Relaxed point defects in InBi3Se6 (Pm)

Each is one defect in a periodic cell, named by the atoms that it adds and removes. Nearby atoms may have rearranged, and its site needn't be the most stable one. Unless it was free, the lattice is the bulk crystal's, which may come from another functional.

Se in place of one Bi atom (Bi14In5Se31, charge +1), loosely relaxed in r2SCAN+rVV10:
50
Lattice="-7.1168 8.1769 -0.0042 4.7494 4.0885 9.6825 2.3674 8.1769 -9.6783" pbc="T T T"
In -2.349 12.276 -7.778
Bi 1.167 10.213 -7.727
Se -3.396 14.355 -6.404
Se -0.172 8.144 -6.284
Se -0.061 12.289 -6.277
Se -1.275 6.132 -3.504
Se 2.396 8.193 -3.533
Se -1.231 10.228 -3.494
Se -4.74 12.299 -3.543
Se 2.406 12.281 -3.531
Se -1.214 14.356 -3.489
Se -1.23 18.405 -3.464
Bi 1.187 6.156 -1.951
Bi 1.197 10.236 -1.951
Bi -2.392 12.263 -1.959
Bi -2.385 8.173 -1.923
Bi -5.905 10.217 -1.944
Bi 4.72 12.259 -1.914
Bi 1.201 14.31 -1.917
Bi -2.392 16.351 -1.919
Se 0.072 4.084 0.023
Se -7.022 8.181 0.004
Se 0.059 8.219 0.037
Se 0.048 12.231 0.047
Se 0.088 16.345 0.038
Se -3.64 6.136 0.105
Se 3.427 6.126 0.078
Se -3.615 10.242 0.094
Se 3.444 14.33 0.116
Se 3.42 10.238 0.151
In 2.394 4.023 1.819
In -4.742 8.209 1.801
In 2.35 8.153 1.832
In 2.326 12.284 1.83
Bi -1.102 6.117 1.869
Se -1.171 10.208 1.906
Bi -1.145 14.322 1.858
Bi 5.928 10.229 1.95
Se -2.298 8.41 3.25
Se 1.014 10.205 3.195
Se 1.31 2.026 3.284
Se 1.373 6.071 3.269
Se -2.289 12.001 3.254
Se 1.279 14.313 3.289
Se 4.606 8.171 3.379
Se 3.549 6.097 6.192
Se 0.018 8.163 6.154
Se 0.023 12.271 6.155
Bi 2.353 8.16 7.741
Bi -1.173 10.233 7.746

Se in place of one In atom (Bi15In4Se31, charge +1), loosely relaxed in r2SCAN+rVV10:
50
Lattice="-7.1168 8.1769 -0.0042 4.7494 4.0885 9.6825 2.3674 8.1769 -9.6783" pbc="T T T"
In -2.348 12.284 -7.868
Bi 1.134 10.174 -7.809
Se -3.376 14.469 -6.39
Se -0.133 8.162 -6.299
Se -0.092 12.247 -6.315
Se -4.696 12.297 -3.552
Se 2.402 12.253 -3.57
Se -1.237 6.151 -3.482
Se 2.406 8.183 -3.515
Se -1.207 10.224 -3.47
Se -1.214 14.336 -3.476
Se -1.228 18.408 -3.471
Bi -5.908 10.219 -1.97
Bi 1.201 14.309 -1.99
Bi 1.195 6.15 -1.934
Bi -2.384 8.166 -1.931
Bi 1.202 10.228 -1.944
Bi -2.399 12.266 -1.92
Bi 4.733 12.264 -1.924
Bi -2.385 16.368 -1.914
Se 0.058 4.081 0.024
Se -7.051 8.177 -0.019
Se 0.104 8.172 0.01
Se 0.109 12.252 0.047
Se 0.122 16.363 0.009
Se -3.643 6.08 0.068
Se 3.441 6.153 0.107
Se 3.468 10.229 0.143
Se -3.657 10.305 0.075
Se 3.481 14.304 0.111
In 2.432 4.063 1.825
Bi -1.185 6.075 1.858
In 2.345 8.143 1.904
Bi 5.872 10.244 1.869
Bi -1.191 10.252 1.863
In 2.317 12.264 1.909
Bi -1.177 14.336 1.925
Se -4.745 8.174 1.979
Se 1.371 1.87 3.289
Se 1.292 6.034 3.276
Se 1.253 10.187 3.309
Se 1.305 14.377 3.292
Se -2.616 8.163 3.376
Se 4.654 8.182 3.394
Se -2.431 12.26 3.386
Se 0.002 8.17 6.105
Se 0.042 12.289 6.134
Se 3.53 6.128 6.187
Bi 2.358 8.164 7.75
Bi -1.165 10.228 7.733

Bi in place of one Se atom (Bi16In5Se29, charge -1), relaxed in r2SCAN+rVV10:
50
Lattice="-7.1168 8.1769 -0.0042 4.7494 4.0885 9.6825 2.3674 8.1769 -9.6783" pbc="T T T"
Bi 1.191 10.24 -7.794
In -2.405 12.21 -7.813
Se -3.428 14.284 -6.399
Se -0.124 8.154 -6.297
Se -0.096 12.261 -6.311
Bi 2.375 8.194 -4
Se -4.681 12.235 -3.556
Se -1.26 6.115 -3.476
Se -1.226 10.249 -3.473
Se 2.435 12.317 -3.542
Se -1.193 14.285 -3.466
Bi 1.228 6.16 -2.051
Bi 1.238 10.2 -2.027
Bi -2.441 16.34 -2.008
Bi -2.373 8.17 -1.913
Bi -5.904 10.236 -1.936
Bi -2.373 12.259 -1.899
Bi 4.734 12.253 -1.909
Bi 1.206 14.31 -1.905
Se 0.056 4.029 0.047
Se -7.001 8.165 0.023
Se 0.111 8.176 -0.006
Se 3.439 6.145 0.119
Se -3.638 6.162 0.094
Se -3.673 10.22 0.092
Se 3.44 10.248 0.131
Se 0.036 12.322 0.068
Se 3.456 14.279 0.125
Se 0.184 16.365 0.071
In 2.386 4.12 1.841
Bi -1.166 6.133 1.892
In -4.732 8.161 1.858
In 2.38 8.166 1.873
Bi -1.167 10.213 1.891
Bi 5.91 10.204 1.924
In 2.344 12.235 1.858
Bi -1.177 14.295 1.915
Se 1.316 2.055 3.256
Se 1.297 6.127 3.293
Se 1.272 10.191 3.293
Se 1.297 14.253 3.312
Se -2.456 8.161 3.379
Se 4.639 8.191 3.415
Se -2.46 12.246 3.379
Se 3.521 6.137 6.219
Se 0.031 8.177 6.173
Se -3.563 10.24 6.211
Se 0.038 12.269 6.161
Bi 2.369 8.167 7.787
Bi -1.16 10.224 7.767

In in place of one Se atom (Bi15In6Se29, charge +1), relaxed in r2SCAN+rVV10:
50
Lattice="-7.1168 8.1769 -0.0042 4.7494 4.0885 9.6825 2.3674 8.1769 -9.6783" pbc="T T T"
Bi 1.147 10.26 -7.83
In -2.392 12.218 -7.843
Se -0.032 8.235 -6.294
Se -0.096 12.249 -6.287
Se -3.51 14.409 -6.304
In 2.431 8.296 -4.567
Se -1.198 10.253 -3.456
Se 2.394 12.248 -3.519
Se -4.72 12.298 -3.517
Se -1.241 14.291 -3.46
Se -1.18 6.164 -3.444
Se -1.271 18.363 -3.446
Bi -5.91 10.205 -1.973
Bi 1.2 14.313 -1.974
Bi -2.388 8.167 -1.915
Bi 1.189 10.218 -1.916
Bi -2.399 12.256 -1.927
Bi 4.722 12.26 -1.917
Bi -2.437 16.315 -1.927
Bi 1.199 6.128 -1.833
Se 0.134 4.175 -0.101
Se -7.018 8.187 -0.001
Se 0.097 8.171 0.036
Se 0.135 12.174 -0.045
Se -3.675 6.186 0.094
Se 3.453 14.339 0.061
Se 0.09 16.365 0.055
Se 3.48 6.124 0.179
Se 3.468 10.232 0.15
Se -3.703 10.254 0.168
In -4.729 8.17 1.808
In 2.492 4.135 1.91
Bi -1.202 6.142 1.937
In 2.384 8.124 1.914
Bi 5.941 10.203 1.88
In 2.33 12.17 1.868
Bi -1.187 10.186 1.973
Bi -1.132 14.294 2.003
Se 1.254 1.994 3.29
Se 1.281 6.081 3.312
Se 1.299 10.14 3.328
Se 1.348 14.226 3.309
Se -2.487 8.146 3.417
Se 4.691 8.17 3.422
Se -2.407 12.244 3.482
Se 0.011 8.179 6.127
Se 0.043 12.255 6.133
Se 3.516 6.137 6.19
Bi 2.342 8.145 7.731
Bi -1.164 10.231 7.729

In in place of one Se atom (Bi15In6Se29, charge +3), relaxed in r2SCAN+rVV10:
50
Lattice="-7.1168 8.1769 -0.0042 4.7494 4.0885 9.6825 2.3674 8.1769 -9.6783" pbc="T T T"
Bi 1.201 10.216 -7.851
In -2.156 12.204 -7.703
Se 0.033 8.201 -6.29
Se -3.499 14.361 -6.348
Se 0.033 12.208 -6.191
In 2.448 8.177 -4.604
Se 2.362 12.185 -3.54
Se -4.771 12.332 -3.526
Se -1.275 14.329 -3.465
Se -1.255 18.381 -3.482
Se -1.209 6.195 -3.45
Se -1.275 10.22 -3.405
Bi -5.933 10.209 -1.975
Bi 1.225 14.291 -2.048
Bi -2.399 8.174 -1.88
Bi 1.133 10.25 -1.851
Bi 4.729 12.246 -1.932
Bi -2.472 12.299 -1.926
Bi 1.141 6.119 -1.83
Bi -2.254 16.363 -1.791
Se 0.135 4.18 -0.09
Se -7.052 8.171 -0.052
Se 0.14 12.171 -0.091
Se -0.052 16.306 -0.119
Se 0.08 8.179 0.085
Se 3.45 10.269 0.145
Se 3.44 14.355 0.076
Se -3.794 6.054 0.206
Se 3.451 6.159 0.164
Se -3.727 10.276 0.203
In -4.69 8.154 1.831
In 2.299 12.244 1.8
In 2.497 4.141 1.909
In 2.349 8.16 1.933
Bi 5.945 10.198 1.853
Bi -1.165 6.137 1.976
Bi -1.186 10.19 1.995
Bi -1.199 14.31 1.975
Se 1.253 1.941 3.297
Se 1.29 6.069 3.328
Se 1.335 10.238 3.321
Se 1.338 14.321 3.268
Se -2.456 8.15 3.439
Se 4.691 8.164 3.4
Se -2.407 12.262 3.486
Se 0.034 8.181 6.079
Se 0.079 12.278 6.139
Se 3.516 6.135 6.174
Bi 2.341 8.138 7.691
Bi -1.143 10.234 7.678

In in place of one Se atom (Bi15In6Se29, charge -1), loosely relaxed in r2SCAN+rVV10:
50
Lattice="-7.1168 8.1769 -0.0042 4.7494 4.0885 9.6825 2.3674 8.1769 -9.6783" pbc="T T T"
Bi 1.188 10.293 -7.839
In -2.418 12.234 -7.792
Se -0.116 12.292 -6.305
Se -0.034 8.165 -6.205
Se -3.542 14.493 -6.238
In 2.226 8.092 -4.26
Se -4.641 12.156 -3.626
Se 2.45 12.369 -3.568
Se -1.276 6.089 -3.473
Se -1.183 10.237 -3.473
Se -1.199 14.291 -3.485
Se -1.213 18.412 -3.466
Bi 1.275 6.084 -2.235
Bi 1.354 10.226 -2.161
Bi -2.489 16.367 -2.048
Bi -2.314 8.166 -1.871
Bi -5.881 10.239 -1.941
Bi -2.323 12.265 -1.907
Bi 4.762 12.287 -1.902
Bi 1.185 14.327 -1.927
Se 0.017 4.035 0.034
Se -7.014 8.182 0.031
Se 0.137 8.166 -0.026
Se 0.067 12.248 -0.016
Se 3.463 6.106 0.139
Se -3.684 6.185 0.133
Se -3.691 10.229 0.124
Se 3.482 10.235 0.119
Se 3.438 14.265 0.12
Se 0.155 16.39 0.099
In 2.398 8.131 1.842
In 2.437 4.147 1.88
Bi -1.167 6.15 1.868
In -4.74 8.229 1.874
Bi -1.131 10.192 1.857
Bi 5.901 10.229 1.927
In 2.382 12.203 1.875
Bi -1.165 14.26 1.905
Se 1.264 2.082 3.288
Se 1.278 6.134 3.295
Se 1.287 10.152 3.28
Se 1.321 14.229 3.302
Se -2.455 8.175 3.371
Se 4.666 8.164 3.394
Se -2.426 12.229 3.4
Se 3.522 6.172 6.229
Se 0.018 8.193 6.185
Se 0.067 12.273 6.181
Bi 2.365 8.162 7.845
Bi -1.153 10.251 7.753

In in place of one Se atom (Bi15In6Se29, charge -3), relaxed in r2SCAN+rVV10:
50
Lattice="-7.1168 8.1769 -0.0042 4.7494 4.0885 9.6825 2.3674 8.1769 -9.6783" pbc="T T T"
In -2.333 12.249 -7.853
Bi 1.2 10.191 -7.603
Se -0.155 8.103 -6.33
Se -0.103 12.291 -6.282
Se -3.545 14.093 -6.342
In 3.552 10.152 -5.598
Se 2.377 12.224 -3.651
Se 2.375 8.14 -3.585
Se -1.288 18.385 -3.562
Se -1.235 6.103 -3.486
Se -1.262 10.21 -3.498
Se -4.775 12.207 -3.535
Se -1.29 14.353 -3.529
Bi 1.205 10.223 -1.999
Bi 1.226 14.342 -2.009
Bi 1.117 6.06 -1.921
Bi -2.431 8.207 -1.883
Bi -5.948 10.213 -1.89
Bi -2.439 12.223 -1.926
Bi 4.782 12.255 -1.926
Bi -2.393 16.289 -1.938
Se -3.57 10.242 -0.069
Se 0.106 12.256 -0.086
Se 0.005 4.06 -0.036
Se 0.117 8.166 -0.025
Se 3.436 10.222 0.029
Se 7.06 12.267 -0.043
Se 3.404 14.307 -0.013
Se 0.087 16.332 -0.046
Se -3.687 6.12 0.128
Se 3.431 6.131 0.115
In 2.377 8.161 1.834
In 2.383 12.247 1.76
Bi -1.187 10.218 1.93
Bi 5.987 10.186 1.889
Bi -1.166 14.262 1.874
Bi -1.135 6.173 1.961
In -4.807 8.24 2.004
In 2.273 3.97 2.124
Se 1.318 10.233 3.214
Se 1.34 14.277 3.207
Se 4.665 8.12 3.331
Se 1.272 6.304 3.396
Se -2.265 8.167 3.473
Se -2.248 12.275 3.472
Se 3.515 6.134 6.192
Se 0.03 8.26 6.151
Se 0.043 12.286 6.151
Bi -1.173 10.247 7.736
Bi 2.371 8.188 7.831

In in place of one Se atom (Bi15In6Se29, charge +2, atomic moments summing to 0.6 μB), loosely relaxed in r2SCAN+rVV10:
50
Lattice="-7.1168 8.1769 -0.0042 4.7494 4.0885 9.6825 2.3674 8.1769 -9.6783" pbc="T T T"
Bi 1.156 10.242 -7.836
In -2.342 12.206 -7.841
Se 0.002 8.223 -6.281
Se -0.094 12.238 -6.281
Se -3.508 14.393 -6.323
In 2.467 8.238 -4.573
Se 2.37 12.224 -3.526
Se -4.744 12.315 -3.519
Se -1.258 14.322 -3.462
Se -1.255 18.368 -3.47
Se -1.189 6.183 -3.448
Se -1.228 10.25 -3.427
Bi -5.922 10.204 -1.971
Bi 1.215 14.313 -1.999
Bi -2.387 8.169 -1.897
Bi 1.162 10.241 -1.874
Bi 4.722 12.247 -1.927
Bi -2.434 12.284 -1.924
Bi -2.343 16.349 -1.87
Bi 1.168 6.117 -1.826
Se 0.134 4.178 -0.099
Se 0.154 12.17 -0.065
Se -7.031 8.181 -0.021
Se 0.073 16.343 0.015
Se -3.715 6.142 0.132
Se 0.089 8.173 0.056
Se 3.459 14.336 0.051
Se 3.466 6.145 0.175
Se -3.718 10.277 0.191
Se 3.46 10.255 0.156
In -4.722 8.166 1.813
In 2.498 4.138 1.913
Bi -1.196 6.134 1.949
In 2.369 8.132 1.923
Bi 5.94 10.203 1.869
In 2.316 12.19 1.853
Bi -1.185 10.178 1.982
Bi -1.159 14.301 1.992
Se 1.244 1.967 3.297
Se 1.281 6.065 3.318
Se 1.315 10.172 3.334
Se 1.347 14.256 3.292
Se -2.478 8.146 3.42
Se 4.696 8.159 3.412
Se -2.404 12.245 3.481
Se 0.025 8.181 6.105
Se 0.067 12.267 6.137
Se 3.516 6.129 6.181
Bi 2.344 8.138 7.71
Bi -1.146 10.234 7.711

In in place of one Se atom (Bi15In6Se29, charge -2, atomic moments summing to 0.7 μB), relaxed in r2SCAN+rVV10:
50
Lattice="-7.1168 8.1769 -0.0042 4.7494 4.0885 9.6825 2.3674 8.1769 -9.6783" pbc="T T T"
In -2.364 12.237 -7.863
Bi 1.156 10.214 -7.613
Se -0.161 8.116 -6.342
Se -0.132 12.302 -6.287
Se -3.548 14.083 -6.346
In 3.502 10.144 -5.67
Se 2.4 12.222 -3.654
Se 2.396 8.175 -3.622
Se -1.325 18.382 -3.564
Se -1.233 6.104 -3.491
Se -1.266 10.218 -3.499
Se -4.771 12.208 -3.53
Se -1.284 14.334 -3.52
Bi 1.195 10.221 -1.995
Bi 1.213 14.346 -2.014
Bi 1.126 6.061 -1.93
Bi -2.42 8.209 -1.883
Bi -5.932 10.206 -1.888
Bi -2.446 12.218 -1.907
Bi 4.764 12.259 -1.921
Bi -2.415 16.28 -1.939
Se 0.103 12.254 -0.084
Se 0.079 16.326 -0.072
Se 0.049 4.077 -0.038
Se 0.115 8.171 -0.026
Se -3.585 10.22 -0.036
Se 3.432 10.223 0.033
Se 7.081 12.272 -0.022
Se 3.4 14.308 -0.001
Se -3.724 6.135 0.117
Se 3.424 6.127 0.124
In 2.385 8.175 1.832
In 2.364 12.239 1.751
Bi -1.178 10.216 1.931
Bi 5.975 10.184 1.89
Bi -1.175 14.266 1.884
Bi -1.111 6.17 1.967
In -4.751 8.196 2.045
In 2.328 3.997 2.128
Se 1.32 10.238 3.219
Se 1.337 14.263 3.205
Se 4.662 8.122 3.342
Se 1.278 6.305 3.384
Se -2.249 8.155 3.485
Se -2.24 12.276 3.487
Se 0.055 12.279 6.15
Se 3.511 6.131 6.207
Se 0.053 8.255 6.161
Bi -1.163 10.253 7.741
Bi 2.386 8.19 7.817

In in place of one Bi atom (Bi14In6Se30, charge -2), relaxed in r2SCAN+rVV10:
50
Lattice="-7.1168 8.1769 -0.0042 4.7494 4.0885 9.6825 2.3674 8.1769 -9.6783" pbc="T T T"
In -2.41 12.246 -7.853
Bi 1.187 10.235 -7.807
Se -3.44 14.339 -6.421
Se -0.045 8.167 -6.317
Se -0.11 12.271 -6.318
Se -4.69 12.289 -3.59
Se 2.385 12.28 -3.572
Se -1.234 6.145 -3.496
Se 2.434 8.191 -3.496
Se -1.219 10.206 -3.517
Se -1.264 14.354 -3.393
Se -1.292 18.341 -3.375
Bi 1.219 6.161 -1.997
Bi -5.908 10.245 -1.996
Bi 1.212 10.201 -2.008
Bi 1.165 14.309 -1.951
Bi -2.378 8.181 -1.909
Bi 4.714 12.241 -1.936
Bi -2.364 12.284 -1.949
In -2.443 16.337 -1.753
Se 0.051 4.089 -0.052
Se -7.033 8.203 -0.029
Se 0.077 8.167 -0.045
Se 0.069 12.252 -0.002
Se 0.134 16.339 0.048
Se 3.474 6.13 0.088
Se -3.66 6.181 0.065
Se -3.657 10.186 0.057
Se 3.454 10.245 0.1
Se 3.481 14.321 0.066
In -4.742 8.201 1.82
In 2.406 4.156 1.87
Bi -1.18 6.135 1.894
In 2.415 8.169 1.882
Bi -1.176 10.211 1.909
Bi 5.954 10.223 1.9
In 2.387 12.184 1.86
Bi -1.141 14.284 1.928
Se 1.304 2.058 3.242
Se 1.272 6.175 3.315
Se 1.275 10.16 3.314
Se 1.321 14.252 3.285
Se -2.477 8.161 3.372
Se 4.731 8.177 3.415
Se -2.404 12.232 3.42
Se -0.012 8.177 6.148
Se 0.007 12.262 6.117
Se 3.519 6.168 6.187
Bi -1.217 10.228 7.702
Bi 2.365 8.184 7.77
